Relaxed structures: Fm-3m NaF(100) on P212121 Ag2SiO3(001)

6 cells of NaF(100) on 2 of Ag2SiO3(001), with [001] along [100]; the film is strained by +2.6% and +0.1% in the plane and −0.2% along its normal. The learned potential PET-MAD placed the film on the substrate, for up to three pairs of terminations. DFT then relaxed up to 6 Å on each side of the interface, with the rest of the substrate held and the rest of the film rigid, and the same atoms of each slab alone.

The interface (40 Ag, 48 F, 48 Na, 60 O and 20 Si atoms), relaxed in r2SCAN+rVV10:
216
Lattice="4.551 0 0 0 13.9951 0 0 0 56" pbc="T T F"
Ag 2.228 3.841 6.749
O 0.857 5.483 6.734
Ag 2.228 10.839 6.749
O 0.857 12.48 6.734
Si 0.276 5.887 8.145
Si 0.276 12.885 8.145
Ag 0.026 2.423 8.205
Ag 0.026 9.421 8.205
O 4.107 0.311 8.357
O 4.107 7.309 8.357
O 3.71 4.683 8.538
O 3.71 11.68 8.538
O 1.866 3.052 9.412
O 1.408 5.716 9.393
O 1.866 10.05 9.412
O 1.408 12.713 9.393
Si 2.497 4.51 9.65
Si 2.497 11.508 9.65
Ag 2.741 0.867 10.029
Ag 2.741 7.865 10.029
O 3.188 4.656 11.116
O 3.188 11.653 11.116
Ag 0.061 2.832 11.212
Ag 0.061 9.829 11.212
Ag 4.511 6.362 11.678
Ag 4.511 13.36 11.678
O 1.38 1.079 11.846
O 1.38 8.077 11.846
Ag 1.829 4.428 12.788
Ag 1.829 11.425 12.788
Si 2.044 0.983 13.328
Si 2.044 7.981 13.328
O 3.176 2.179 13.446
O 3.176 9.176 13.446
O 2.69 6.538 13.596
O 2.69 13.536 13.596
O 0.414 3.958 14.319
O 0.414 10.956 14.319
O 0.9 1.32 14.469
O 0.9 8.318 14.469
Si 4.32 2.515 14.588
Si 4.32 9.513 14.588
Ag 4.105 6.069 15.127
Ag 4.105 13.066 15.127
O 3.623 2.427 16.057
O 3.623 9.425 16.057
Ag 2.177 4.162 16.16
Ag 2.177 11.16 16.16
Ag 2.374 0.663 16.732
Ag 2.374 7.661 16.732
O 0.928 5.926 16.835
O 0.928 12.924 16.835
Ag 0.446 2.57 17.765
Ag 0.446 9.567 17.765
Si 0.231 6.014 18.304
Si 0.231 13.012 18.304
O 3.651 4.819 18.422
O 3.651 11.816 18.422
O 4.137 0.459 18.573
O 4.137 7.457 18.573
O 1.861 3.039 19.295
O 1.861 10.037 19.295
O 1.375 5.678 19.446
O 1.375 12.675 19.446
Si 2.507 4.482 19.564
Si 2.507 11.48 19.564
Ag 2.722 0.929 20.103
Ag 2.722 7.926 20.103
O 3.203 4.57 21.033
O 3.203 11.568 21.033
Ag 0.098 2.836 21.136
Ag 0.098 9.833 21.136
Ag 4.453 6.334 21.708
Ag 4.453 13.332 21.708
O 1.348 1.071 21.811
O 1.348 8.069 21.811
Ag 1.829 4.428 22.741
Ag 1.829 11.425 22.741
Si 2.044 0.983 23.28
Si 2.044 7.981 23.28
O 3.176 2.179 23.398
O 3.176 9.176 23.398
O 2.69 6.538 23.549
O 2.69 13.536 23.549
O 0.414 3.958 24.272
O 0.414 10.956 24.272
O 0.9 1.32 24.422
O 0.9 8.318 24.422
Si 4.32 2.515 24.541
Si 4.32 9.513 24.541
Ag 4.105 6.069 25.08
Ag 4.105 13.066 25.08
O 3.613 2.441 25.992
O 3.674 9.402 26.044
Ag 2.144 4.171 26.123
Ag 2.237 11.13 26.125
Ag 2.333 7.704 26.614
Ag 2.396 0.627 26.742
O 0.901 12.791 26.698
O 0.919 6.039 26.862
Ag 0.462 2.441 27.677
Ag 0.545 9.614 27.866
Si 0.229 12.967 28.164
O 3.708 4.64 28.267
Si 0.336 5.777 28.365
O 4.038 0.349 28.459
O 3.765 11.686 28.47
O 2.113 2.62 29
O 4.377 7.154 29.06
O 1.5 12.822 29.193
O 1.479 5.232 29.382
Ag 2.917 8.554 29.359
Si 2.65 4.067 29.456
O 1.834 10.267 29.663
Si 2.614 11.696 29.676
Ag 3.003 1.092 30.431
O 3.334 4.062 30.888
Ag 3.742 6.293 31.051
O 3.173 12.246 31.06
Ag 0.602 13.436 31.173
F 3.279 1.15 32.964
Na 3.322 3.567 33.047
Na 1.003 10.487 33.181
Na 1.014 1.366 33.319
Na 1.104 5.832 33.335
F 3.362 6.005 33.282
F 1.022 8.152 33.283
Na 3.191 12.732 33.278
F 1.043 3.578 33.4
Na 3.294 8.285 33.372
F 3.28 10.474 33.445
F 0.939 12.966 33.363
Na 3.289 1.212 35.534
F 3.307 3.521 35.54
F 1.013 1.21 35.557
Na 1.031 3.555 35.596
F 1.049 5.879 35.596
Na 3.326 5.856 35.587
Na 1.023 8.212 35.575
F 3.299 8.181 35.623
F 1.01 10.543 35.58
Na 3.286 10.535 35.627
Na 0.985 12.861 35.6
F 3.26 12.898 35.576
F 3.293 1.204 37.844
Na 3.3 3.529 37.848
Na 1.017 1.204 37.853
F 1.024 3.532 37.867
Na 1.03 5.872 37.867
F 3.306 5.854 37.867
F 1.022 8.201 37.871
Na 3.297 8.193 37.872
Na 1.016 10.529 37.864
F 3.291 10.539 37.881
F 1.008 12.869 37.868
Na 3.283 12.873 37.862
F 1.019 1.2 40.144
Na 3.295 1.2 40.144
Na 1.019 3.533 40.144
F 3.295 3.533 40.144
F 1.019 5.865 40.144
Na 3.295 5.865 40.144
Na 1.019 8.198 40.144
F 3.295 8.198 40.144
F 1.019 10.531 40.144
Na 3.295 10.531 40.144
Na 1.019 12.863 40.144
F 3.295 12.863 40.144
Na 1.019 1.2 42.412
F 3.295 1.2 42.412
F 1.019 3.533 42.412
Na 3.295 3.533 42.412
Na 1.019 5.865 42.412
F 3.295 5.865 42.412
F 1.019 8.198 42.412
Na 3.295 8.198 42.412
Na 1.019 10.531 42.412
F 3.295 10.531 42.412
F 1.019 12.863 42.412
Na 3.295 12.863 42.412
F 1.019 1.2 44.679
Na 3.295 1.2 44.679
Na 1.019 3.533 44.679
F 3.295 3.533 44.679
F 1.019 5.865 44.679
Na 3.295 5.865 44.679
Na 1.019 8.198 44.679
F 3.295 8.198 44.679
F 1.019 10.531 44.679
Na 3.295 10.531 44.679
Na 1.019 12.863 44.679
F 3.295 12.863 44.679
Na 1.025 1.205 46.964
F 3.301 1.204 46.959
F 1.026 3.536 46.959
Na 3.3 3.537 46.964
Na 1.025 5.87 46.964
F 3.301 5.869 46.959
F 1.026 8.201 46.959
Na 3.3 8.202 46.964
Na 1.025 10.535 46.964
F 3.301 10.534 46.959
F 1.026 12.866 46.959
Na 3.3 12.867 46.964
Na 3.295 1.2 49.229
Na 1.019 3.532 49.229
Na 3.295 5.865 49.229
Na 1.019 8.197 49.229
Na 3.295 10.53 49.229
Na 1.019 12.862 49.229
F 1.02 1.2 49.261
F 3.296 3.533 49.261
F 1.02 5.865 49.261
F 3.296 8.197 49.261
F 1.02 10.53 49.261
F 3.296 12.863 49.261

The strained slab of Fm-3m NaF(100) alone (48 F and 48 Na atoms), relaxed in r2SCAN+rVV10:
96
Lattice="4.551 0 0 0 13.9951 0 0 0 30.24" pbc="T T F"
F 3.301 1.183 7.13
F 1.026 3.518 7.13
F 3.301 5.848 7.132
F 1.025 8.179 7.132
F 3.303 10.512 7.128
F 1.028 12.845 7.131
Na 1.024 1.184 7.167
Na 3.301 3.516 7.158
Na 1.024 5.848 7.166
Na 3.301 8.176 7.161
Na 1.026 10.514 7.161
Na 3.304 12.846 7.163
F 1.024 1.182 9.436
Na 3.298 1.181 9.431
Na 1.023 3.518 9.431
F 3.302 3.514 9.436
F 1.028 5.848 9.438
Na 3.303 5.848 9.433
Na 1.027 8.182 9.429
F 3.303 8.182 9.435
F 1.027 10.515 9.436
Na 3.3 10.512 9.43
Na 1.024 12.845 9.432
F 3.301 12.844 9.436
Na 1.024 1.183 11.716
F 3.299 1.184 11.715
F 1.024 3.518 11.715
Na 3.298 3.515 11.717
Na 1.022 5.851 11.713
F 3.299 5.851 11.715
F 1.023 8.182 11.715
Na 3.299 8.182 11.717
Na 1.021 10.514 11.716
F 3.298 10.515 11.716
F 1.023 12.848 11.715
Na 3.299 12.846 11.715
F 1.024 1.184 13.995
Na 3.299 1.184 13.995
Na 1.024 3.517 13.995
F 3.299 3.517 13.995
F 1.024 5.849 13.995
Na 3.299 5.849 13.995
Na 1.024 8.182 13.995
F 3.299 8.182 13.995
F 1.024 10.514 13.995
Na 3.299 10.514 13.995
Na 1.024 12.847 13.995
F 3.299 12.847 13.995
Na 1.024 1.184 16.262
F 3.299 1.184 16.262
F 1.024 3.517 16.262
Na 3.299 3.517 16.262
Na 1.024 5.849 16.262
F 3.299 5.849 16.262
F 1.024 8.182 16.262
Na 3.299 8.182 16.262
Na 1.024 10.514 16.262
F 3.299 10.514 16.262
F 1.024 12.847 16.262
Na 3.299 12.847 16.262
F 1.024 1.184 18.53
Na 3.299 1.184 18.53
Na 1.024 3.517 18.53
F 3.299 3.517 18.53
F 1.024 5.849 18.53
Na 3.299 5.849 18.53
Na 1.024 8.182 18.53
F 3.299 8.182 18.53
F 1.024 10.514 18.53
Na 3.299 10.514 18.53
Na 1.024 12.847 18.53
F 3.299 12.847 18.53
Na 1.029 1.188 20.814
F 3.305 1.187 20.809
F 1.03 3.52 20.809
Na 3.305 3.521 20.814
Na 1.029 5.853 20.814
F 3.305 5.852 20.809
F 1.03 8.185 20.809
Na 3.305 8.186 20.814
Na 1.029 10.518 20.814
F 3.305 10.517 20.809
F 1.03 12.85 20.809
Na 3.305 12.851 20.814
F 1.024 1.183 23.112
Na 3.299 1.183 23.08
Na 1.023 3.516 23.08
F 3.3 3.516 23.112
F 1.024 5.848 23.112
Na 3.299 5.848 23.08
Na 1.023 8.181 23.08
F 3.3 8.181 23.112
F 1.024 10.514 23.112
Na 3.299 10.513 23.08
Na 1.023 12.846 23.08
F 3.3 12.846 23.112
